Relaxed structures: Sb2OSSe

One point defect at a time was put into Sb2OSSe: S vacancy; Se vacancy; Se-on-Sb antisite (3-fold site). The perfect cell has 30 atoms. Its lattice was held, and the atoms relaxed.

Sb2OSSe (C2/m), relaxed in rVV10:
{"group": "C2/m", "cell": {"a": 11.33, "b": 4.146, "c": 10.471, "beta": 104.35}, "sites": [["O", "4i", 0.2489, 0.5, 0.9312], ["S", "4i", 0.1628, 0.5, 0.5884], ["Sb", "4i", 0.1138, 0, 0.386], ["Sb", "4i", 0.2042, 0, 0.8655], ["Se", "4i", 0.0751, 0.5, 0.1891]]}

Sb2OSSe (C2/m), relaxed in r2SCAN+D4:
{"group": "C2/m", "cell": {"a": 11.285, "b": 4.074, "c": 10.306, "beta": 103.49}, "sites": [["O", "4i", 0.2438, 0.5, 0.9313], ["S", "4i", 0.1645, 0.5, 0.5868], ["Sb", "4i", 0.1158, 0, 0.3884], ["Sb", "4i", 0.2014, 0, 0.8675], ["Se", "4i", 0.0847, 0.5, 0.1933]]}

A neutral S vacancy in Sb2OSSe (C2/m), 30-atom cell, relaxed in r2SCAN+D3(BJ):
29
Lattice="5.6141 -6.1029 -0.0869 -5.6141 -6.1029 0.0869 2.2706 0 -10.0204" pbc="T T T"
O 5.058 -8.134 -9.374
O 5.057 -4.078 -9.374
O -0.711 -6.106 -9.252
Sb 5.408 -6.106 -8.711
Sb -0.339 -8.152 -8.634
Sb -0.339 -4.06 -8.634
Se 2.78 -6.106 -8.169
Se 2.756 -10.15 -8.068
Se 2.756 -2.062 -8.069
Sb 2.606 -8.09 -6.208
Sb 2.608 -4.112 -6.206
S 5.053 -8.08 -5.996
S 5.055 -4.134 -5.997
Sb -2.755 -6.1 -5.907
Sb 5.261 -6.103 -4.273
S 2.804 -6.106 -4.193
S 2.67 -10.15 -4.139
S 2.675 -2.065 -4.141
Sb -0.543 -8.127 -3.805
Sb -0.548 -4.085 -3.809
Se -0.414 -10.061 -1.968
Se -0.411 -2.15 -1.965
Se -0.552 -6.107 -1.919
Sb 2.66 -8.126 -1.372
Sb 2.656 -4.086 -1.371
Sb -3.128 -6.106 -1.24
O 3.089 -6.106 -0.727
O -2.728 -8.13 -0.627
O -2.728 -4.083 -0.627

A neutral S vacancy in Sb2OSSe (C2/m), 30-atom cell, relaxed in rVV10:
29
Lattice="5.6636 -6.2193 -0.1291 -5.6636 -6.2193 0.1291 2.3633 0 -10.2009" pbc="T T T"
O 5.112 -8.285 -9.561
O 5.112 -4.158 -9.561
O -0.685 -6.222 -9.399
Sb 5.478 -6.222 -8.87
Sb -0.308 -8.31 -8.762
Sb -0.308 -4.134 -8.761
Se 2.763 -10.359 -8.256
Se 2.77 -6.221 -8.338
Se 2.763 -2.084 -8.257
Sb 2.655 -8.262 -6.346
Sb 2.656 -4.18 -6.345
S 5.145 -8.238 -6.133
S 5.146 -4.206 -6.133
Sb -2.734 -6.221 -6.011
S 2.808 -6.222 -4.27
Sb 5.308 -6.224 -4.319
S 2.724 -10.37 -4.22
S 2.727 -2.072 -4.22
Sb -0.491 -8.284 -3.867
Sb -0.494 -4.164 -3.871
Se -0.323 -10.281 -1.975
Se -0.323 -2.165 -1.976
Se -0.437 -6.221 -1.931
Sb 2.721 -8.277 -1.424
Sb 2.721 -4.166 -1.425
Sb -3.092 -6.222 -1.257
O 3.15 -6.222 -0.753
O -2.68 -8.286 -0.618
O -2.68 -4.158 -0.618

A neutral S vacancy in Sb2OSSe (C2/m), 30-atom cell, relaxed in r2SCAN+D4:
29
Lattice="5.6418 -6.1111 -0.0779 -5.6418 -6.1111 0.0779 2.2653 0 -10.0541" pbc="T T T"
O 5.078 -8.144 -9.404
O 5.078 -4.084 -9.404
O -0.727 -6.114 -9.288
Sb -0.354 -8.163 -8.674
Sb 5.423 -6.114 -8.743
Sb -0.355 -4.065 -8.673
Se 2.796 -6.113 -8.19
Se 2.77 -10.16 -8.086
Se 2.772 -2.067 -8.086
Sb 2.622 -8.099 -6.227
Sb 2.623 -4.117 -6.226
S 5.068 -8.089 -6.012
S 5.07 -4.139 -6.011
Sb -2.773 -6.106 -5.926
Sb 5.273 -6.115 -4.297
S 2.676 -10.165 -4.152
S 2.817 -6.115 -4.209
S 2.68 -2.065 -4.152
Sb -0.567 -8.138 -3.813
Sb -0.57 -4.095 -3.817
Se -0.43 -10.073 -1.979
Se -0.429 -2.159 -1.98
Se -0.577 -6.114 -1.928
Sb 2.671 -8.137 -1.367
Sb 2.67 -4.091 -1.367
Sb -3.154 -6.114 -1.241
O 3.1 -6.114 -0.724
O -2.755 -8.141 -0.632
O -2.755 -4.088 -0.631

A neutral Se vacancy in Sb2OSSe (C2/m), 30-atom cell, relaxed in r2SCAN+D3(BJ):
29
Lattice="5.6141 -6.1029 -0.0869 -5.6141 -6.1029 0.0869 2.2706 0 -10.0204" pbc="T T T"
O -0.47 -6.022 -9.379
O 5.054 -3.952 -9.395
O 4.887 -8.054 -9.346
Sb -0.173 -8.035 -8.718
Sb 5.29 -6.029 -8.748
Sb -0.318 -4.004 -8.666
Se 2.769 -10.221 -8.103
Se 2.768 -5.967 -8.11
Se 2.841 -1.976 -8.136
Sb 2.611 -4.072 -6.162
Sb 2.725 -8.175 -6.06
Sb -2.938 -6.139 -6.141
S -0.526 -10.101 -5.829
S -0.49 -2.036 -5.846
S -0.553 -6.101 -5.716
S 2.782 -6.112 -4.209
S 2.637 -10.088 -4.149
S 2.722 -2.068 -4.104
Sb -0.496 -8.392 -3.961
Sb 5.217 -6.361 -3.947
Sb -0.719 -4.538 -3.328
Se -0.512 -10.301 -1.936
Se -0.619 -2.084 -1.852
Sb -2.924 -5.981 -1.402
Sb 2.596 -3.959 -1.388
Sb 2.424 -8.046 -1.34
O -2.497 -8.044 -0.721
O 2.766 -6.024 -0.724
O -2.841 -3.958 -0.645

A neutral Se vacancy in Sb2OSSe (C2/m), 30-atom cell, relaxed in rVV10:
29
Lattice="5.6636 -6.2193 -0.1291 -5.6636 -6.2193 0.1291 2.3633 0 -10.2009" pbc="T T T"
O 5.101 -4.036 -9.587
O 4.954 -8.222 -9.545
O -0.47 -6.152 -9.517
Sb 5.352 -6.157 -8.926
Sb -0.156 -8.201 -8.838
Sb -0.287 -4.096 -8.795
Se 2.774 -10.41 -8.288
Se 2.765 -6.092 -8.276
Se 2.834 -2.018 -8.302
Sb 2.658 -4.137 -6.279
Sb 2.811 -8.318 -6.213
Sb -2.924 -6.239 -6.222
S -0.475 -10.286 -5.915
S -0.411 -2.058 -5.947
S -0.476 -6.218 -5.821
S 2.816 -6.231 -4.276
S 2.701 -10.302 -4.224
S 2.769 -2.094 -4.182
Sb -0.452 -8.525 -4.009
Sb 5.304 -6.448 -4.006
Sb -0.637 -4.587 -3.407
Se -0.427 -10.485 -1.919
Se -0.514 -2.116 -1.84
Sb 2.65 -4.042 -1.451
Sb 2.497 -8.22 -1.41
Sb -2.886 -6.114 -1.415
O 2.779 -6.148 -0.771
O -2.479 -8.208 -0.706
O -2.784 -4.049 -0.644

A neutral Se vacancy in Sb2OSSe (C2/m), 30-atom cell, relaxed in r2SCAN+D4:
29
Lattice="5.6418 -6.1111 -0.0779 -5.6418 -6.1111 0.0779 2.2653 0 -10.0541" pbc="T T T"
O 4.898 -8.062 -9.375
O -0.476 -6.026 -9.419
O 5.074 -3.956 -9.426
Sb -0.185 -8.043 -8.76
Sb 5.304 -6.033 -8.779
Sb -0.337 -4.006 -8.706
Se 2.858 -1.98 -8.157
Se 2.782 -10.238 -8.118
Se 2.783 -5.973 -8.127
Sb -2.949 -6.154 -6.167
Sb 2.629 -4.082 -6.183
Sb 2.739 -8.193 -6.071
S -0.537 -10.116 -5.851
S -0.504 -2.041 -5.865
S -0.566 -6.113 -5.738
S 2.641 -10.102 -4.161
S 2.792 -6.122 -4.223
S 2.734 -2.07 -4.114
Sb -0.514 -8.404 -3.984
Sb 5.224 -6.374 -3.957
Sb -0.747 -4.54 -3.335
Se -0.531 -10.315 -1.954
Se -0.645 -2.093 -1.867
Sb -2.948 -5.984 -1.405
Sb 2.609 -3.961 -1.385
Sb 2.427 -8.053 -1.333
O -2.519 -8.052 -0.728
O 2.777 -6.03 -0.72
O -2.877 -3.961 -0.648

A neutral Se-on-Sb antisite (3-fold site) in Sb2OSSe (C2/m), 30-atom cell, relaxed in r2SCAN+D3(BJ):
30
Lattice="5.6141 -6.1029 -0.0869 -5.6141 -6.1029 0.0869 2.2706 0 -10.0204" pbc="T T T"
O 4.969 -8.128 -9.461
O 4.969 -4.078 -9.461
O -0.683 -6.103 -9.244
Sb 5.305 -6.103 -8.783
Sb -0.347 -8.244 -8.648
Sb -0.347 -3.961 -8.648
Se 2.733 -10.135 -8.082
Se 2.742 -6.103 -8.132
Se 2.733 -2.071 -8.082
Sb 2.69 -8.136 -6.157
Sb 2.69 -4.07 -6.157
S 5.11 -8.081 -5.976
Sb -2.926 -6.103 -5.95
S 5.11 -4.124 -5.976
S -0.494 -6.103 -5.878
S -2.805 -8.082 -4.058
S 2.805 -6.103 -4.106
S -2.805 -4.124 -4.058
Sb 5.235 -6.103 -3.987
Sb -0.361 -8.078 -3.842
Sb -0.361 -4.128 -3.842
Se -0.328 -6.103 -1.974
Se -0.47 -10.131 -1.902
Se -0.47 -2.074 -1.902
Sb 2.579 -8.108 -1.475
Sb 2.579 -4.098 -1.475
Se -3.026 -6.103 -0.99
O 2.902 -6.103 -0.798
O -2.834 -8.059 -0.631
O -2.834 -4.147 -0.631

A neutral Se-on-Sb antisite (3-fold site) in Sb2OSSe (C2/m), 30-atom cell, relaxed in rVV10:
30
Lattice="5.6636 -6.2193 -0.1291 -5.6636 -6.2193 0.1291 2.3633 0 -10.2009" pbc="T T T"
O 5.029 -8.284 -9.648
O 5.029 -4.155 -9.648
O -0.699 -6.219 -9.4
Sb 5.373 -6.219 -8.941
Sb -0.326 -8.405 -8.771
Sb -0.326 -4.033 -8.771
Se 2.722 -10.335 -8.266
Se 2.738 -6.219 -8.305
Se 2.722 -2.103 -8.266
Sb 2.753 -8.287 -6.279
Sb 2.753 -4.151 -6.279
Sb -2.929 -6.219 -6.078
S -0.442 -10.399 -5.999
S -0.446 -6.219 -5.985
S -0.442 -2.04 -5.999
S 2.854 -6.219 -4.179
S -2.832 -8.245 -4.09
S -2.832 -4.194 -4.09
Sb 5.346 -6.219 -4.011
Sb -0.341 -8.248 -3.912
Sb -0.341 -4.191 -3.912
Se -0.261 -6.219 -1.986
Se -0.368 -10.347 -1.896
Se -0.368 -2.092 -1.896
Sb 2.649 -8.259 -1.531
Sb 2.649 -4.179 -1.531
Se -2.962 -6.219 -1.003
O 2.982 -6.219 -0.824
O -2.783 -8.218 -0.629
O -2.783 -4.22 -0.629

A neutral Se-on-Sb antisite (3-fold site) in Sb2OSSe (C2/m), 30-atom cell, relaxed in r2SCAN+D4:
30
Lattice="5.6418 -6.1111 -0.0779 -5.6418 -6.1111 0.0779 2.2653 0 -10.0541" pbc="T T T"
O 4.986 -8.138 -9.491
O 4.986 -4.084 -9.491
O -0.695 -6.111 -9.277
Sb 5.317 -6.111 -8.815
Sb -0.365 -8.257 -8.686
Sb -0.365 -3.965 -8.686
Se 2.755 -6.111 -8.152
Se 2.747 -10.144 -8.099
Se 2.747 -2.078 -8.099
Sb 2.705 -8.146 -6.178
Sb 2.705 -4.077 -6.178
S 5.123 -8.086 -5.989
Sb -2.936 -6.111 -5.967
S 5.123 -4.136 -5.989
S -0.506 -6.111 -5.899
S -2.821 -8.09 -4.08
S 2.811 -6.111 -4.116
S -2.821 -4.133 -4.08
Sb 5.239 -6.111 -4.006
Sb -0.377 -8.087 -3.856
Sb -0.377 -4.135 -3.856
Se -0.343 -6.111 -1.992
Se -0.491 -10.14 -1.919
Se -0.491 -2.082 -1.919
Sb 2.59 -8.119 -1.47
Sb 2.59 -4.103 -1.47
Se -3.047 -6.111 -0.988
O 2.907 -6.111 -0.796
O -2.859 -8.069 -0.633
O -2.859 -4.153 -0.633
